Relaxed structures from a DFT study of one Rh atom on free-standing monolayer GaSe with one Se vacancy in the upper face

They can include metastable forms and reference structures, such as a clean host or a free molecule. Learned potentials proposed many of the starting structures, and made any amorphous part.

A slab (Ga32RhSe31, net moment 3 μB), relaxed in r2SCAN+rVV10:
64
Lattice="15.0029 0 0 -7.5014 12.9929 0 0 0 19" pbc="T T F"
Se 15.001 0 7.099
Se 5.625 3.25 7.148
Se 9.374 3.25 7.148
Se -1.879 3.262 7.14
Se 1.875 3.261 7.142
Se -0.002 6.5 7.147
Se 7.5 6.496 7.148
Se -5.616 9.736 7.137
Se -1.874 9.743 7.145
Se 1.87 9.743 7.145
Se 5.612 9.736 7.136
Se -3.741 12.988 7.144
Se 3.736 12.988 7.14
Se 7.499 0.002 7.151
Se 3.75 6.496 7.152
Se 11.25 6.496 7.151
Ga 1.868 1.08 8.266
Ga 5.627 1.088 8.311
Ga 9.372 1.087 8.31
Ga 13.128 1.081 8.262
Ga -0.003 4.337 8.306
Ga 3.753 4.332 8.311
Ga 7.499 4.332 8.309
Ga 11.246 4.332 8.311
Ga -1.877 7.58 8.309
Ga 1.874 7.58 8.308
Ga 5.626 7.576 8.311
Ga 9.374 7.576 8.31
Ga -3.747 10.823 8.305
Ga -0.002 10.828 8.308
Ga 3.744 10.824 8.305
Ga 7.499 10.829 8.259
Ga 1.793 1.038 10.719
Ga 13.202 1.04 10.714
Ga 5.621 1.085 10.742
Ga 9.379 1.084 10.741
Ga -0.001 4.329 10.737
Ga 3.749 4.327 10.742
Ga 7.5 4.332 10.742
Ga 11.252 4.327 10.742
Ga -1.876 7.581 10.741
Ga 1.873 7.581 10.74
Ga 5.628 7.584 10.743
Ga 9.372 7.583 10.742
Ga -3.756 10.829 10.736
Ga -0.002 10.826 10.739
Ga 3.752 10.829 10.736
Ga 7.5 10.915 10.71
Se 3.726 0.004 11.873
Se 7.5 0 11.897
Se 11.274 0.003 11.874
Se 1.865 3.228 11.875
Se 5.624 3.249 11.901
Se 9.376 3.248 11.901
Se 13.135 3.227 11.875
Se -3.752 6.497 11.897
Se -0.002 6.495 11.895
Se 3.749 6.498 11.897
Se 7.5 6.498 11.901
Se -1.88 9.747 11.896
Se 1.876 9.747 11.895
Se 5.639 9.765 11.876
Se 9.36 9.764 11.875
Rh 7.496 12.989 11.852

A slab (Ga32RhSe31, net moment 3 μB), relaxed in r2SCAN+rVV10:
64
Lattice="15.0029 0 0 -7.5014 12.9929 0 0 0 19" pbc="T T F"
Se -1.9 3.293 7.033
Se 7.478 12.955 6.962
Se 1.838 3.231 7.115
Se 5.592 3.216 7.146
Se 9.351 3.218 7.142
Se -0.022 6.51 7.109
Se 3.719 6.466 7.132
Se 7.474 6.457 7.125
Se 11.222 6.495 7.122
Se -1.899 9.743 7.113
Se 1.853 9.738 7.117
Se 5.6 9.699 7.098
Se 9.355 9.719 7.1
Se -3.793 12.977 7.144
Se 3.725 12.965 7.081
Se -0.025 12.986 7.176
Ga 13.144 1.095 8.109
Ga 7.471 10.831 8.225
Ga 1.781 1.046 8.254
Ga 5.574 1.058 8.313
Ga 9.391 1.05 8.292
Ga -0.032 4.34 8.252
Ga 3.708 4.3 8.291
Ga 7.47 4.299 8.294
Ga 11.238 4.322 8.259
Ga 5.601 7.546 8.281
Ga -1.9 7.582 8.273
Ga 1.854 7.575 8.28
Ga 9.338 7.567 8.277
Ga -3.784 10.801 8.281
Ga -0.024 10.801 8.292
Ga 3.745 10.802 8.262
Ga 13.296 1.148 10.526
Ga 1.525 0.954 10.685
Ga 5.54 1.056 10.746
Ga 9.429 1.057 10.731
Ga 3.688 4.277 10.721
Ga 7.468 4.286 10.726
Ga 11.238 4.325 10.692
Ga -0.025 4.356 10.688
Ga 5.606 7.534 10.713
Ga -1.901 7.594 10.707
Ga 1.859 7.585 10.713
Ga 9.33 7.569 10.708
Ga -3.803 10.808 10.712
Ga -0.019 10.81 10.721
Ga 3.778 10.796 10.692
Ga 7.478 10.949 10.667
Se 1.785 3.176 11.828
Se 13.123 3.233 11.831
Se 5.635 9.717 11.842
Se 9.311 9.747 11.847
Se -3.932 12.979 11.829
Se 3.966 12.973 11.818
Se 5.579 3.22 11.89
Se 9.38 3.221 11.868
Se -0.025 6.51 11.864
Se 3.713 6.46 11.866
Se 7.478 6.453 11.877
Se 11.225 6.492 11.851
Se -1.91 9.753 11.879
Se 1.88 9.757 11.868
Se -0.001 12.983 11.861
Rh 7.223 12.902 12.038

A slab (Ga32RhSe31, net moment 3 μB), relaxed in r2SCAN+rVV10:
64
Lattice="15.0029 0 0 -7.5014 12.9929 0 0 0 19" pbc="T T F"
Rh 5.548 11.867 6.368
Se 1.88 3.317 7.672
Se 5.651 3.263 7.749
Se -3.69 12.963 7.673
Se 7.474 12.975 7.66
Se 13.135 3.209 7.838
Se 9.404 3.252 7.788
Se -0.016 6.498 7.792
Se 3.744 6.529 7.782
Se 7.518 6.518 7.789
Se -1.882 9.731 7.79
Se 1.885 9.75 7.82
Se 9.346 9.77 7.838
Se 0.025 12.971 7.78
Se 11.236 6.487 7.851
Se 5.626 9.856 7.942
Se 3.848 12.937 7.946
Ga 1.995 1.153 8.841
Ga 5.627 1.084 8.894
Ga 0.02 4.327 8.944
Ga 3.752 4.331 8.896
Ga 7.514 4.338 8.935
Ga -3.744 10.846 8.943
Ga 9.343 1.109 8.955
Ga 11.278 4.311 9
Ga 5.631 7.537 8.956
Ga -1.878 7.579 8.977
Ga 1.848 7.577 8.968
Ga 9.373 7.611 9
Ga -0.016 10.806 8.967
Ga 13.265 1.079 9.087
Ga 3.677 10.783 9.143
Ga 7.566 10.945 9.087
Ga 1.665 0.966 11.306
Ga 5.594 1.088 11.328
Ga 3.739 4.301 11.329
Ga 9.425 1.052 11.401
Ga 11.317 4.241 11.433
Ga 0.001 4.262 11.378
Ga 7.524 4.345 11.367
Ga -1.898 7.568 11.406
Ga 1.825 7.552 11.404
Ga 5.623 7.638 11.403
Ga 9.33 7.68 11.433
Ga -0.049 10.798 11.403
Ga -3.81 10.861 11.378
Ga 13.476 0.663 11.501
Ga 7.31 11.336 11.502
Ga 3.665 10.777 11.565
Se 3.69 0.046 12.466
Se 7.479 0 12.493
Se 13.224 3.039 12.517
Se 1.886 3.175 12.47
Se 9.38 3.227 12.539
Se 5.634 3.252 12.485
Se -0.036 6.436 12.543
Se 3.739 6.477 12.494
Se 7.483 6.51 12.54
Se 11.227 6.482 12.537
Se -1.946 9.746 12.544
Se 9.244 9.932 12.518
Se 1.764 9.681 12.632
Se 5.616 9.767 12.6
Se 3.766 12.974 12.594

A slab (Ga32RhSe31, net moment 3 μB), relaxed in r2SCAN+rVV10:
64
Lattice="15.0029 0 0 -7.5014 12.9929 0 0 0 19" pbc="T T F"
Se -0.132 0.363 6.756
Se -5.301 9.405 6.832
Rh 7.922 11.01 6.878
Se 5.654 9.766 7.215
Se -3.757 12.961 7.215
Se 9.394 3.244 7.32
Se 1.918 3.335 7.267
Se 5.648 3.254 7.282
Se 0.029 6.501 7.268
Se 3.796 6.537 7.346
Se 7.507 6.49 7.338
Se -1.799 9.726 7.284
Se 1.914 9.742 7.312
Se 0.01 12.988 7.283
Se 13.113 3.266 7.372
Se 11.296 6.403 7.38
Se 3.748 12.979 7.353
Ga 1.739 1.038 8.121
Ga -3.835 10.72 8.274
Ga 13.21 1.043 8.396
Ga 5.611 1.07 8.401
Ga 0.017 4.361 8.447
Ga 3.795 4.352 8.449
Ga 9.42 7.6 8.406
Ga 0.029 10.826 8.45
Ga 9.364 1.085 8.471
Ga 7.518 4.317 8.473
Ga 11.255 4.284 8.546
Ga -1.833 7.565 8.451
Ga 1.878 7.58 8.467
Ga 5.678 7.66 8.47
Ga 3.802 10.799 8.473
Ga 7.341 10.856 9.026
Ga 1.924 1.139 10.592
Ga -3.871 10.799 10.732
Ga 5.631 1.098 10.834
Ga 13.371 0.807 10.875
Ga 9.38 1.087 10.899
Ga -0.011 4.321 10.872
Ga 3.79 4.336 10.873
Ga 7.525 4.33 10.907
Ga -1.877 7.567 10.877
Ga 1.839 7.563 10.9
Ga 5.65 7.67 10.921
Ga 9.324 7.695 10.863
Ga -0.038 10.825 10.869
Ga 3.727 10.773 10.925
Ga 11.267 4.255 10.96
Ga 7.264 11.365 11.393
Se 3.644 0 11.869
Se 13.218 3.07 12.004
Se 1.868 3.156 11.956
Se 5.633 3.235 12.049
Se 3.753 6.503 12.032
Se 7.513 6.523 12.034
Se 11.223 6.514 12.007
Se -1.974 9.773 11.957
Se -0.029 12.987 12.038
Se 3.803 12.977 11.995
Se 9.37 3.224 12.115
Se -0.023 6.465 12.076
Se 1.811 9.73 12.058
Se 9.268 9.903 12.059
Se 5.538 9.766 12.244

A slab (Ga32RhSe31, net moment 3 μB), relaxed in r2SCAN+rVV10:
64
Lattice="15.0029 0 0 -7.5014 12.9929 0 0 0 19" pbc="T T F"
Se 0.138 0.36 6.759
Se 5.305 9.401 6.838
Rh 7.084 11.007 6.88
Se 9.35 9.764 7.226
Se 3.761 12.958 7.216
Se 5.612 3.242 7.324
Se -1.913 3.332 7.269
Se 9.359 3.25 7.286
Se -0.026 6.498 7.272
Se 7.5 6.485 7.34
Se 11.211 6.533 7.348
Se -1.91 9.739 7.313
Se 1.803 9.724 7.286
Se -0.005 12.986 7.287
Se 1.894 3.263 7.374
Se 3.711 6.4 7.383
Se -3.744 12.976 7.355
Ga 13.269 1.034 8.123
Ga 3.838 10.717 8.277
Ga 1.798 1.041 8.4
Ga 9.398 1.066 8.404
Ga -0.013 4.357 8.449
Ga 5.588 7.594 8.411
Ga 5.642 1.083 8.474
Ga 3.752 4.281 8.55
Ga 7.489 4.314 8.477
Ga 11.213 4.349 8.452
Ga -1.875 7.578 8.47
Ga 1.837 7.562 8.454
Ga 9.329 7.654 8.474
Ga -3.797 10.797 8.476
Ga -0.026 10.823 8.452
Ga 7.665 10.869 9.03
Ga 13.085 1.135 10.595
Ga 3.874 10.796 10.734
Ga 9.376 1.094 10.837
Ga 1.633 0.807 10.88
Ga 5.624 1.084 10.902
Ga 0.014 4.319 10.874
Ga 7.481 4.327 10.911
Ga 11.217 4.334 10.876
Ga -1.836 7.561 10.902
Ga 1.88 7.564 10.88
Ga 5.683 7.69 10.867
Ga 9.355 7.664 10.924
Ga -3.724 10.77 10.928
Ga 0.04 10.821 10.871
Ga 3.739 4.253 10.963
Ga 7.74 11.365 11.399
Se 3.863 12.99 11.872
Se 1.788 3.07 12.008
Se 13.139 3.153 11.958
Se -3.749 6.5 12.035
Se 3.783 6.511 12.011
Se 7.493 6.518 12.04
Se 1.977 9.771 11.96
Se -3.801 12.974 11.998
Se 0.032 12.984 12.039
Se 5.636 3.221 12.119
Se 9.374 3.231 12.051
Se 0.025 6.463 12.077
Se -1.808 9.727 12.062
Se 5.738 9.899 12.059
Se -5.537 9.762 12.241

A slab (Ga32RhSe31, net moment 3 μB), relaxed in r2SCAN+rVV10:
64
Lattice="15.0029 0 0 -7.5014 12.9929 0 0 0 19" pbc="T T F"
Rh 5.537 11.802 6.357
Se 14.921 0.011 7.643
Se 1.883 3.28 7.727
Se -3.707 12.963 7.724
Se 5.64 3.263 7.774
Se 9.383 3.265 7.791
Se 13.111 3.25 7.796
Se -0.002 6.494 7.798
Se 3.753 6.518 7.815
Se 7.514 6.533 7.807
Se 11.23 6.516 7.849
Se -1.871 9.728 7.811
Se 1.892 9.743 7.829
Se 0.005 12.969 7.792
Se -5.654 9.799 7.873
Se 3.813 12.932 7.885
Se 5.639 9.867 7.998
Ga 1.921 1.093 8.864
Ga 5.623 1.089 8.922
Ga 9.331 1.112 8.942
Ga 0.003 4.321 8.94
Ga 3.748 4.322 8.935
Ga 13.178 1.113 9.032
Ga 11.263 4.337 8.984
Ga 7.501 4.353 8.951
Ga 5.632 7.541 8.995
Ga -1.868 7.572 8.985
Ga 1.856 7.572 8.986
Ga 9.369 7.628 9.018
Ga -3.726 10.839 8.987
Ga -0.004 10.803 8.981
Ga 3.666 10.808 9.145
Ga 7.572 10.994 9.114
Ga 1.73 0.751 11.347
Ga 5.622 1.087 11.354
Ga 9.401 1.071 11.39
Ga -0.006 4.228 11.369
Ga 3.721 4.266 11.368
Ga 11.285 4.277 11.417
Ga 7.498 4.372 11.383
Ga -1.866 7.54 11.417
Ga 1.847 7.542 11.421
Ga 5.647 7.691 11.441
Ga 9.343 7.696 11.45
Ga -3.745 10.818 11.425
Ga -0.006 10.785 11.418
Ga 13.287 0.769 11.475
Ga 7.521 11.587 11.492
Ga 3.701 10.797 11.565
Se 1.84 3.044 12.435
Se 3.782 0.001 12.533
Se 13.173 3.082 12.519
Se 5.631 3.249 12.518
Se 9.361 3.245 12.529
Se -0.005 6.396 12.549
Se 3.755 6.471 12.514
Se 11.238 6.488 12.546
Se -5.704 9.916 12.542
Se 5.709 9.883 12.544
Se -0.001 12.986 12.509
Se 11.218 0.002 12.619
Se 7.492 6.532 12.566
Se -1.877 9.706 12.572
Se 1.814 9.677 12.643

A slab (Ga32RhSe31, net moment 3 μB), relaxed in r2SCAN+rVV10:
64
Lattice="15.0029 0 0 -7.5014 12.9929 0 0 0 19" pbc="T T F"
Se -7.468 12.936 7.011
Se -3.653 12.98 7.03
Se -1.882 3.309 7.123
Se 1.834 3.313 7.05
Se -0.006 6.577 7.125
Se 9.36 9.734 7.138
Se 7.601 0.026 7.227
Se 5.631 3.249 7.173
Se 9.396 3.231 7.205
Se 3.724 6.502 7.16
Se 7.5 6.476 7.171
Se 11.239 6.516 7.191
Se 5.587 9.718 7.174
Se -1.866 9.778 7.172
Se 1.903 9.81 7.187
Se 11.465 0.072 7.501
Ga 1.898 1.085 8.054
Ga 5.651 1.072 8.301
Ga 3.708 4.316 8.268
Ga 7.513 4.318 8.343
Ga 11.268 4.344 8.344
Ga -0.025 4.395 8.286
Ga 5.616 7.55 8.319
Ga -1.881 7.611 8.32
Ga 1.861 7.625 8.311
Ga 9.356 7.595 8.332
Ga 7.48 10.821 8.297
Ga -3.775 10.855 8.26
Ga 9.46 1.108 8.432
Ga 0.014 10.846 8.352
Ga 3.78 10.803 8.434
Ga 13.465 1.239 8.485
Rh -0.29 2.031 10.429
Ga 1.96 1.155 10.506
Ga 5.614 1.083 10.741
Ga 3.657 4.282 10.697
Ga -0.125 4.568 10.747
Ga 5.579 7.476 10.745
Ga 1.834 7.617 10.748
Ga -3.849 10.863 10.691
Ga 7.501 4.298 10.776
Ga 11.263 4.326 10.777
Ga -1.941 7.645 10.754
Ga 9.306 7.621 10.764
Ga -0.036 10.847 10.783
Ga 7.3 10.83 10.759
Ga 9.46 1.093 10.852
Ga 3.701 10.73 10.858
Ga 13.741 0.081 11.196
Se 3.615 0.04 11.857
Se 7.492 0.018 11.942
Se 1.729 3.235 11.889
Se 5.558 3.243 11.883
Se 3.668 6.425 11.883
Se 7.474 6.463 11.926
Se 11.198 6.549 11.903
Se -1.979 9.819 11.895
Se 9.256 9.848 11.881
Se -1.877 3.344 11.954
Se 9.381 3.261 11.977
Se -0.046 6.628 11.963
Se 5.56 9.578 11.965
Se 1.795 9.729 11.989
Se 3.866 12.901 11.963

A slab (Ga32RhSe31, net moment 3 μB), relaxed in r2SCAN+rVV10:
64
Lattice="15.0029 0 0 -7.5014 12.9929 0 0 0 19" pbc="T T F"
Se 12.659 3.548 6.693
Se -7.349 12.899 7.136
Rh -0.467 2.411 7.302
Se 2.033 3.176 7.35
Se 9.266 3.24 7.513
Se 5.606 3.252 7.526
Se -0.003 6.466 7.481
Se 7.472 6.509 7.515
Se 11.181 6.593 7.534
Se -1.853 9.714 7.485
Se 1.865 9.723 7.505
Se 5.609 9.756 7.525
Se 9.348 9.773 7.514
Se -3.661 12.934 7.496
Se 0.027 12.975 7.523
Se 3.759 12.979 7.486
Se 3.737 6.488 7.554
Ga 1.881 0.999 8.512
Ga 11.249 4.324 8.49
Ga 13.203 0.966 8.611
Ga 0.037 4.309 8.641
Ga 7.48 10.911 8.639
Ga 5.656 1.077 8.669
Ga 9.398 1.076 8.664
Ga 3.753 4.326 8.713
Ga 7.457 4.355 8.693
Ga -1.866 7.564 8.656
Ga 1.838 7.565 8.676
Ga 5.619 7.594 8.689
Ga 9.313 7.628 8.692
Ga -3.724 10.781 8.655
Ga -0.003 10.804 8.671
Ga 3.719 10.825 8.668
Ga 11.316 4.25 10.948
Ga 1.709 0.941 10.971
Ga 13.38 0.832 11.062
Ga 5.617 1.081 11.097
Ga 9.428 1.067 11.091
Ga 0.022 4.314 11.074
Ga 3.736 4.277 11.141
Ga 7.495 4.352 11.118
Ga -1.861 7.564 11.085
Ga 1.853 7.562 11.109
Ga 5.652 7.621 11.121
Ga 9.321 7.631 11.113
Ga -3.75 10.796 11.082
Ga -0.003 10.803 11.107
Ga 3.739 10.821 11.098
Ga 7.496 11.223 11.082
Se 13.191 3.091 12.126
Se 11.247 6.441 12.15
Se 1.824 3.096 12.203
Se 9.428 3.256 12.187
Se 5.697 9.86 12.201
Se 9.3 9.866 12.214
Se -3.849 12.986 12.179
Se 0.013 12.983 12.248
Se 3.847 12.981 12.243
Se 5.631 3.23 12.287
Se -0.01 6.458 12.276
Se 3.745 6.487 12.252
Se 7.493 6.511 12.307
Se -1.886 9.723 12.269
Se 1.876 9.727 12.273

A slab (Ga32RhSe31, net moment 3 μB), relaxed in r2SCAN+rVV10:
64
Lattice="15.0029 0 0 -7.5014 12.9929 0 0 0 19" pbc="T T F"
Se -0.001 0 6.958
Se -1.882 3.281 7.232
Se 1.879 3.281 7.233
Se -5.602 9.724 7.233
Se 5.599 9.724 7.232
Se -3.722 12.982 7.234
Se 3.718 12.982 7.232
Se 7.499 0.006 7.306
Se 5.626 3.249 7.293
Se 9.374 3.249 7.292
Se -0.002 6.494 7.29
Se 3.754 6.494 7.306
Se 7.5 6.495 7.293
Se 11.246 6.494 7.306
Se -1.88 9.747 7.291
Se 1.876 9.747 7.29
Ga 1.862 1.076 8.286
Ga 13.137 1.076 8.285
Ga 7.5 10.841 8.286
Ga 5.612 1.083 8.448
Ga 9.387 1.083 8.447
Ga -0.002 4.314 8.433
Ga 3.743 4.321 8.448
Ga 11.257 4.321 8.447
Ga -1.873 7.582 8.447
Ga 1.87 7.582 8.447
Ga 5.63 7.59 8.447
Ga 9.369 7.59 8.447
Ga -3.767 10.836 8.435
Ga -0.002 10.824 8.447
Ga 3.764 10.836 8.433
Ga 7.5 4.331 8.452
Rh -0.002 0 9.617
Ga 1.755 1.014 10.88
Ga 13.244 1.015 10.879
Ga 5.595 1.086 10.881
Ga 9.404 1.086 10.88
Ga -0.002 4.299 10.869
Ga 3.737 4.305 10.881
Ga 7.499 4.331 10.883
Ga 11.262 4.305 10.879
Ga -1.874 7.582 10.874
Ga 1.87 7.582 10.874
Ga 5.641 7.603 10.88
Ga 9.358 7.603 10.88
Ga -3.781 10.844 10.87
Ga -0.002 10.824 10.874
Ga 3.778 10.844 10.869
Ga 7.5 10.965 10.879
Se 3.69 0.009 12.033
Se 7.5 0.006 12.017
Se 11.309 0.01 12.031
Se 1.852 3.193 12.032
Se 5.621 3.247 12.042
Se 9.378 3.247 12.041
Se 13.147 3.194 12.031
Se -0.002 6.48 12.022
Se 3.753 6.495 12.016
Se 7.499 6.5 12.042
Se 11.246 6.494 12.016
Se -1.892 9.754 12.023
Se 1.889 9.754 12.021
Se 5.662 9.791 12.032
Se 9.338 9.791 12.032

A slab (Ga32RhSe31, net moment 3 μB), relaxed in r2SCAN+rVV10:
64
Lattice="15.0029 0 0 -7.5014 12.9929 0 0 0 19" pbc="T T F"
Rh 5.483 11.83 6.347
Se 7.365 12.903 7.698
Se 5.604 3.228 7.841
Se -1.86 3.275 7.806
Se 9.379 3.253 7.826
Se 0.025 6.508 7.849
Se 7.514 6.484 7.826
Se -5.585 9.729 7.799
Se -1.847 9.748 7.849
Se 1.844 3.206 7.897
Se -3.73 6.497 7.854
Se 3.736 6.466 7.856
Se 1.915 9.76 7.856
Se 5.629 9.805 7.907
Se -3.798 12.976 7.896
Se -0.028 12.983 7.857
Se 3.812 12.955 7.919
Ga 5.589 1.075 9.031
Ga 9.323 1.105 8.99
Ga 13.183 1.143 9.046
Ga 3.734 4.292 9.032
Ga 7.482 4.312 8.989
Ga 11.273 4.323 8.994
Ga -0.015 4.351 9.035
Ga 5.626 7.514 8.987
Ga -1.849 7.586 9.013
Ga 1.883 7.592 9.026
Ga 9.391 7.587 8.991
Ga -3.735 10.794 9.032
Ga 0.021 10.814 9.026
Ga 7.59 10.824 9.038
Ga 1.801 1.035 9.075
Ga 3.728 10.803 9.123
Ga 9.461 1.076 11.44
Ga 7.471 4.306 11.422
Ga 11.275 4.323 11.425
Ga -1.834 7.596 11.447
Ga 5.67 7.647 11.437
Ga 9.39 7.59 11.422
Ga 1.178 0.678 11.465
Ga 5.531 1.056 11.462
Ga 13.478 1.166 11.488
Ga 3.688 4.253 11.463
Ga 0.007 4.355 11.473
Ga 1.911 7.619 11.462
Ga -3.723 10.815 11.469
Ga 0.056 10.827 11.461
Ga 3.832 10.866 11.533
Ga 7.753 11.071 11.478
Se 1.788 3.086 12.51
Se -3.935 12.991 12.508
Se 7.523 0.015 12.565
Se 11.443 0.078 12.555
Se 5.603 3.227 12.607
Se 9.379 3.25 12.562
Se -3.73 6.5 12.564
Se 0.043 6.531 12.614
Se 3.783 6.498 12.565
Se 7.512 6.487 12.559
Se -5.563 9.707 12.648
Se -1.822 9.756 12.612
Se 5.799 9.861 12.554
Se -1.869 3.311 12.653
Se 1.939 9.774 12.653

A slab (Ga32RhSe31, net moment 3 μB), relaxed in r2SCAN+rVV10:
64
Lattice="15.0029 0 0 -7.5014 12.9929 0 0 0 19" pbc="T T F"
Se 7.487 12.822 6.754
Se 1.897 3.345 6.976
Se 5.556 9.68 7.104
Se 9.385 9.7 7.098
Se 7.459 0.026 7.23
Se 9.399 3.231 7.179
Se -1.832 3.267 7.207
Se 5.628 3.256 7.223
Se -3.75 6.496 7.178
Se -0.034 6.532 7.229
Se 3.717 6.473 7.208
Se 7.511 6.466 7.157
Se -1.924 9.81 7.187
Se 1.826 9.766 7.161
Se 3.758 12.972 7.255
Se 3.567 0.119 7.412
Ga 13.318 0.962 8.176
Ga 1.441 1.228 8.187
Ga 7.472 10.791 8.19
Ga 0.111 4.33 8.343
Ga 3.702 4.292 8.341
Ga 7.533 4.323 8.349
Ga 11.27 4.328 8.334
Ga 5.626 7.547 8.3
Ga -1.917 7.634 8.344
Ga 1.857 7.616 8.338
Ga 9.368 7.579 8.32
Ga -3.839 10.844 8.331
Ga 3.73 10.764 8.343
Ga 5.582 1.115 8.399
Ga 9.377 1.089 8.371
Ga -0.033 10.844 8.359
Rh -0.257 2.064 9.892
Ga 5.641 7.532 10.72
Ga -3.864 10.851 10.745
Ga 7.33 10.878 10.664
Ga 13.763 0.131 10.838
Ga 5.652 1.14 10.817
Ga 9.479 1.083 10.796
Ga 3.761 4.334 10.798
Ga 7.582 4.319 10.781
Ga 11.34 4.321 10.757
Ga 1.866 7.638 10.765
Ga 9.344 7.621 10.758
Ga -1.932 7.655 10.773
Ga 3.716 10.758 10.777
Ga -0.04 10.856 10.793
Ga 1.746 1.366 10.944
Ga 0.143 4.422 10.891
Se -1.754 3.146 11.739
Se 3.588 0.082 11.843
Se 3.937 12.947 11.828
Se 9.466 3.245 11.948
Se 3.748 6.52 11.89
Se 7.514 6.488 11.924
Se 11.234 6.522 11.916
Se -0.026 6.6 11.931
Se 5.597 9.652 11.892
Se -1.965 9.826 11.941
Se 9.225 9.848 11.879
Se 7.53 0.023 11.958
Se 5.674 3.295 11.954
Se 1.826 9.767 11.969
Se 1.996 3.433 12.246

A slab (Ga32RhSe31, net moment 3 μB), relaxed in r2SCAN+rVV10:
64
Lattice="15.0029 0 0 -7.5014 12.9929 0 0 0 19" pbc="T T F"
Se 7.484 12.417 6.588
Rh -0.016 1.6 7.271
Se -1.882 3.418 7.503
Se 1.848 3.419 7.502
Se 3.713 0.017 7.593
Se 11.256 0.018 7.595
Se 5.604 3.244 7.644
Se 9.364 3.243 7.645
Se 3.727 6.479 7.646
Se 7.484 6.472 7.625
Se 11.242 6.478 7.645
Se -0.017 6.612 7.601
Se 5.548 9.665 7.616
Se 9.421 9.664 7.615
Se -1.89 9.778 7.595
Se 1.857 9.778 7.596
Se 7.485 0.014 7.656
Ga 7.485 10.917 8.488
Ga 1.791 1.073 8.703
Ga 13.18 1.073 8.702
Ga -0.017 4.448 8.734
Ga 5.579 1.073 8.79
Ga 9.389 1.073 8.792
Ga 3.746 4.327 8.817
Ga 7.484 4.327 8.805
Ga 11.222 4.327 8.818
Ga 5.612 7.545 8.797
Ga 9.357 7.544 8.796
Ga -1.901 7.628 8.777
Ga 1.868 7.628 8.777
Ga -3.757 10.842 8.757
Ga -0.017 10.826 8.783
Ga 3.723 10.844 8.759
Ga 7.485 11.216 10.98
Ga 1.624 0.924 11.155
Ga 13.339 0.928 11.155
Ga 5.557 1.086 11.222
Ga 9.41 1.086 11.223
Ga -0.017 4.336 11.163
Ga 3.704 4.295 11.246
Ga 7.484 4.341 11.242
Ga 11.263 4.296 11.247
Ga -1.894 7.603 11.209
Ga 1.861 7.604 11.21
Ga 5.643 7.608 11.217
Ga 9.327 7.608 11.216
Ga -3.764 10.847 11.182
Ga -0.017 10.824 11.218
Ga 3.731 10.847 11.184
Se 5.721 9.888 12.214
Se 9.249 9.888 12.213
Se 3.616 0.007 12.342
Se 11.352 0.008 12.343
Se 1.786 3.141 12.309
Se 13.182 3.142 12.31
Se -0.017 6.494 12.349
Se 7.483 0.009 12.356
Se 5.598 3.245 12.394
Se 9.37 3.246 12.394
Se 3.732 6.508 12.364
Se 7.485 6.511 12.412
Se 11.237 6.509 12.364
Se -1.909 9.763 12.381
Se 1.875 9.763 12.381

A slab (Ga32RhSe31, net moment 3 μB), relaxed in r2SCAN+rVV10:
64
Lattice="15.0029 0 0 -7.5014 12.9929 0 0 0 19" pbc="T T F"
Se 0.064 0.035 6.745
Se 3.861 0.01 6.908
Se 1.928 3.316 6.914
Se 0.017 6.535 6.95
Se -5.581 9.749 6.934
Se 5.675 3.288 7.015
Se -3.733 6.51 6.999
Se 3.773 6.535 7.031
Se 7.512 6.528 7.022
Se -1.826 9.763 6.993
Se 5.57 9.795 7.042
Se 7.615 0.032 7.117
Se -1.829 3.199 7.109
Se 9.393 3.231 7.063
Se 1.907 9.792 7.071
Se 11.419 0.076 7.35
Ga 1.909 1.092 7.938
Ga 7.542 10.902 8.013
Ga 0.057 4.379 8.116
Ga -1.849 7.592 8.147
Ga -3.716 10.853 8.103
Ga 5.666 1.116 8.154
Ga 11.279 4.346 8.16
Ga 3.776 4.353 8.152
Ga 7.533 4.37 8.199
Ga 1.869 7.59 8.169
Ga 5.644 7.631 8.179
Ga 9.398 7.619 8.154
Ga 0.015 10.835 8.219
Ga 9.452 1.132 8.338
Ga 3.743 10.841 8.326
Ga 13.467 1.058 8.365
Ga 1.89 1.036 10.411
Ga 7.452 11.441 10.395
Ga 0.003 4.291 10.535
Ga -3.778 10.852 10.535
Rh -0.539 0.973 10.594
Ga 5.591 1.126 10.581
Ga 3.752 4.342 10.587
Ga 11.252 4.317 10.574
Ga 7.512 4.395 10.636
Ga 1.802 7.516 10.6
Ga -1.886 7.57 10.583
Ga 5.631 7.665 10.609
Ga 9.334 7.709 10.586
Ga -0.052 10.811 10.649
Ga 9.34 1.14 10.766
Ga 3.601 10.771 10.753
Se 13.155 2.998 11.455
Se 9.231 9.974 11.6
Se 3.685 0.025 11.692
Se 1.863 3.181 11.699
Se 3.744 6.526 11.742
Se 11.224 6.525 11.72
Se 5.699 9.93 11.688
Se 7.401 0.01 11.796
Se 5.627 3.281 11.76
Se 9.383 3.33 11.846
Se -0.057 6.42 11.762
Se 7.495 6.583 11.775
Se 1.746 9.617 11.835
Se -1.954 9.738 11.75
Se 3.313 12.752 12.217
Ga 5.739 12.896 12.255
